Relaxed structures: Fm-3m NaF(100) on Pbcn BiVO4(010)

5 cells of NaF(100) on 2 of BiVO4(010), with [031] along [10-1]; the film is strained by +3.4% and −1.4% in the plane and −0.1% along its normal. The learned potential PET-MAD placed the film on the substrate, for up to three pairs of terminations. DFT then relaxed up to 6 Å on each side of the interface, with the rest of the substrate held and the rest of the film rigid, and the same atoms of each slab alone.

The interface (16 Bi, 40 F, 40 Na, 64 O and 16 V atoms), relaxed in r2SCAN+rVV10:
176
Lattice="5.0138 5.2567 0 -5.0138 5.2567 0 0 0 56" pbc="T T F"
O 1.741 2.43 7.606
O -1.748 5.453 7.6
O 3.266 5.453 7.6
O 1.741 7.686 7.606
Bi 0.001 3.939 8.575
V -2.508 6.568 8.556
V 2.506 6.568 8.556
Bi 0.001 9.196 8.575
O -1.226 2.207 9.468
O -3.784 5.672 9.473
O 1.23 5.672 9.473
O -1.226 7.463 9.468
O 1.199 3.08 10.319
O -1.198 4.799 10.317
O 3.816 4.799 10.317
O 1.199 8.337 10.319
V -2.508 3.944 11.157
V 2.506 3.944 11.157
Bi 0 1.316 11.267
Bi 0 6.572 11.267
O -1.792 2.84 12.19
O -3.222 5.048 12.191
O 1.792 5.048 12.191
O -1.792 8.096 12.19
O 0.737 2.415 13.546
O -0.737 5.47 13.546
O 4.276 5.47 13.546
O 0.737 7.671 13.546
Bi -2.507 3.942 14.441
Bi 2.507 3.942 14.441
V 0 1.314 14.594
V 0 6.571 14.594
O -1.279 2.19 15.45
O -3.735 5.695 15.45
O 1.279 5.695 15.45
O -1.279 7.447 15.45
O 1.279 3.066 16.259
O -1.279 4.819 16.259
O 3.735 4.819 16.259
O 1.279 8.323 16.259
V 0 3.942 17.114
V 0 9.199 17.114
Bi -2.507 6.571 17.267
Bi 2.507 6.571 17.267
O -0.737 2.842 18.162
O -4.276 5.043 18.162
O 0.737 5.043 18.162
O -0.737 8.099 18.162
O 1.77 2.415 19.509
O -1.77 5.47 19.509
O 3.244 5.47 19.509
O 1.769 7.671 19.509
Bi 0 3.942 20.404
Bi 0 9.199 20.404
V -2.507 6.571 20.556
V 2.507 6.571 20.556
O -1.228 2.19 21.412
O -3.786 5.695 21.412
O 1.228 5.695 21.412
O -1.228 7.447 21.412
O 1.228 3.066 22.221
O -1.228 4.819 22.221
O 3.786 4.819 22.221
O 1.228 8.323 22.221
V -2.507 3.942 23.077
V 2.507 3.942 23.077
Bi 0 1.314 23.229
Bi 0 6.571 23.229
O -1.77 2.842 24.124
O -3.244 5.043 24.124
O 1.769 5.043 24.124
O -1.77 8.099 24.124
O 4.283 5.488 25.433
O 0.723 2.417 25.454
O -0.757 5.412 25.46
O 0.71 7.625 25.541
Bi -2.448 3.953 26.363
Bi 2.606 4.011 26.396
V 0.017 1.319 26.487
V 0.001 6.482 26.537
O -1.23 2.226 27.344
O -3.646 5.747 27.299
O 1.334 5.689 27.349
O -1.24 7.425 27.413
O 3.877 4.814 28.087
O -1.168 4.904 28.1
O 1.425 3.152 28.249
O 1.388 8.358 28.504
V 0.171 4.176 29.033
Bi -2.492 6.61 29.047
V -0.096 9.152 29.175
Bi 2.695 6.783 29.311
O -0.595 3.073 30.021
O 0.818 5.368 30.003
O -1.046 8.066 30.063
O -4.584 5.045 30.225
F 2.575 7.265 31.605
Na -0.173 3.338 32.312
Na -3.345 4.447 32.316
Na 0.658 6.343 32.305
Na 3.889 5.282 32.382
F -1.341 5.371 32.365
F 0.783 1.309 32.517
F 1.847 4.337 32.499
Na -2.17 7.564 32.481
F -0.138 8.494 32.629
Na 0.78 1.206 34.72
F -0.288 3.293 34.651
F -3.221 4.322 34.688
Na 1.771 4.333 34.711
Na -1.246 5.401 34.673
F 3.774 5.439 34.695
F 0.784 6.423 34.683
Na 2.749 7.489 34.744
F -2.226 7.497 34.762
Na -0.22 8.547 34.778
F 0.762 1.193 36.995
Na -0.24 3.295 36.976
F 1.768 4.341 36.991
Na -3.236 4.352 36.99
F -1.235 5.391 36.985
Na 3.773 5.398 36.992
Na 0.763 6.436 36.989
Na -2.239 7.494 37.009
F 2.767 7.498 36.996
F -0.227 8.553 37.015
Na 0.767 1.19 39.276
F -0.236 3.292 39.276
F -3.244 4.344 39.276
Na 1.77 4.344 39.276
Na -1.238 5.395 39.276
F 3.775 5.395 39.276
F 0.767 6.446 39.276
F -2.241 7.498 39.276
Na 2.773 7.498 39.276
Na -0.236 8.549 39.276
F 0.767 1.19 41.546
Na -0.236 3.292 41.546
Na -3.244 4.344 41.546
F 1.77 4.344 41.546
F -1.238 5.395 41.546
Na 3.775 5.395 41.546
Na 0.767 6.446 41.546
Na -2.241 7.498 41.546
F 2.773 7.498 41.546
F -0.236 8.549 41.546
Na 0.767 1.19 43.816
F -0.236 3.292 43.816
F -3.244 4.344 43.816
Na 1.77 4.344 43.816
Na -1.238 5.395 43.816
F 3.775 5.395 43.816
F 0.767 6.446 43.816
F -2.241 7.498 43.816
Na 2.773 7.498 43.816
Na -0.236 8.549 43.816
F 0.773 1.193 46.097
Na -0.231 3.296 46.102
Na -3.239 4.347 46.102
F 1.776 4.347 46.097
F -1.232 5.398 46.097
Na 3.78 5.398 46.102
Na 0.772 6.45 46.102
Na -2.236 7.501 46.102
F 2.779 7.501 46.097
F -0.229 8.552 46.097
Na 0.766 1.188 48.37
F -0.236 3.291 48.403
F -3.244 4.343 48.403
Na 1.769 4.342 48.37
Na -1.24 5.394 48.37
F 3.775 5.394 48.403
F 0.767 6.445 48.403
F -2.241 7.497 48.403
Na 2.771 7.496 48.37
Na -0.237 8.548 48.37

The strained slab of Fm-3m NaF(100) alone (40 F and 40 Na atoms), relaxed in r2SCAN+rVV10:
80
Lattice="5.0138 5.2567 0 -5.0138 5.2567 0 0 0 30.24" pbc="T T F"
F 0.762 1.188 7.135
F 1.765 4.343 7.135
F -1.243 5.396 7.136
F 2.768 7.498 7.136
F -0.241 8.549 7.136
Na -0.241 3.293 7.151
Na -3.251 4.348 7.154
Na 3.769 5.396 7.151
Na 0.761 6.449 7.153
Na -2.247 7.497 7.152
Na 0.763 1.188 9.425
F -0.238 3.291 9.428
F -3.247 4.342 9.429
Na 1.766 4.343 9.424
Na -1.241 5.393 9.426
F 3.772 5.394 9.428
F 0.764 6.446 9.428
F -2.245 7.497 9.429
Na 2.769 7.497 9.424
Na -0.24 8.548 9.426
F 0.765 1.188 11.71
Na -0.237 3.291 11.711
Na -3.246 4.342 11.711
F 1.769 4.343 11.71
F -1.239 5.393 11.71
Na 3.773 5.394 11.711
Na 0.765 6.446 11.71
Na -2.244 7.497 11.711
F 2.771 7.497 11.71
F -0.238 8.548 11.711
Na 0.767 1.189 13.992
F -0.235 3.292 13.992
F -3.244 4.343 13.992
Na 1.77 4.343 13.992
Na -1.238 5.394 13.992
F 3.776 5.394 13.992
F 0.767 6.446 13.992
F -2.241 7.497 13.992
Na 2.773 7.497 13.992
Na -0.235 8.548 13.992
F 0.767 1.189 16.263
Na -0.235 3.292 16.263
Na -3.244 4.343 16.263
F 1.77 4.343 16.263
F -1.238 5.394 16.263
Na 3.776 5.394 16.263
Na 0.767 6.446 16.263
Na -2.241 7.497 16.263
F 2.773 7.497 16.263
F -0.235 8.548 16.263
Na 0.767 1.189 18.533
F -0.235 3.292 18.533
F -3.244 4.343 18.533
Na 1.77 4.343 18.533
Na -1.238 5.394 18.533
F 3.776 5.394 18.533
F 0.767 6.446 18.533
F -2.241 7.497 18.533
Na 2.773 7.497 18.533
Na -0.235 8.548 18.533
F 0.774 1.192 20.814
Na -0.23 3.295 20.819
Na -3.239 4.346 20.819
F 1.776 4.346 20.814
F -1.232 5.398 20.814
Na 3.781 5.398 20.819
Na 0.772 6.449 20.819
Na -2.236 7.5 20.819
F 2.779 7.5 20.814
F -0.229 8.552 20.814
Na 0.766 1.188 23.086
F -0.235 3.291 23.119
F -3.244 4.342 23.119
Na 1.769 4.342 23.086
Na -1.239 5.393 23.086
F 3.776 5.393 23.119
F 0.767 6.445 23.119
F -2.241 7.496 23.119
Na 2.772 7.496 23.086
Na -0.236 8.547 23.086
